Relaxed crystal structures

Cu2FeI4 (I-42m), relaxed in r2SCAN+rVV10:
{"group": "I-42m", "cell": {"a": 5.986, "c": 11.879}, "sites": [["Cu", "4d", 0, 0.5, 0.25], ["Fe", "2a", 0, 0, 0], ["I", "8i", 0.2437, 0.2437, 0.3759]]}

Rb2FeI4 (P21/m), relaxed in r2SCAN+rVV10:
{"group": "P2_1/m", "cell": {"a": 7.448, "b": 7.958, "c": 10.035, "beta": 94.99}, "sites": [["Rb", "2e", 0.3261, 0.25, 0.5312], ["Rb", "2e", 0.771, 0.25, 0.0931], ["Fe", "2e", 0.1803, 0.75, 0.2848], ["I", "2e", 0.1625, 0.75, 0.546], ["I", "2e", 0.8688, 0.75, 0.145], ["I", "4f", 0.3724, 0.0071, 0.2186]]}

Na2PdI4 (P4/m), relaxed in r2SCAN+rVV10:
{"group": "P4/m", "cell": {"a": 7.694, "c": 4.256}, "sites": [["Na", "2f", 0, 0.5, 0.5], ["Pd", "1a", 0, 0, 0], ["I", "4j", 0.2087, 0.271, 0]]}

Na2PdI4 (P21/m), no spin, relaxed in r2SCAN+rVV10:
{"group": "P2_1/m", "cell": {"a": 7.696, "b": 8.572, "c": 7.713, "beta": 88.86}, "sites": [["Na", "2e", 0.554, 0.25, 0.0612], ["Na", "2e", 0.9488, 0.25, 0.5458], ["Pd", "2a", 0, 0, 0], ["I", "4f", 0.276, -0.0025, 0.1969], ["I", "4f", 0.2022, 0.0007, 0.7197]]}

RbPd2I4 (Pmmm), relaxed in r2SCAN+rVV10:
{"group": "Pmmm", "cell": {"a": 7.761, "b": 7.733, "c": 4.728}, "sites": [["Rb", "1g", 0, 0.5, 0.5], ["Pd", "1a", 0, 0, 0], ["Pd", "1b", 0.5, 0, 0], ["I", "4y", 0.25, 0.2356, 0]]}

K2PdI4 (P4/mmm), relaxed in r2SCAN:
{"group": "P4/mmm", "cell": {"a": 8.047, "c": 4.606}, "sites": [["K", "2e", 0, 0.5, 0.5], ["Pd", "1a", 0, 0, 0], ["I", "4j", 0.2324, 0.2324, 0]]}
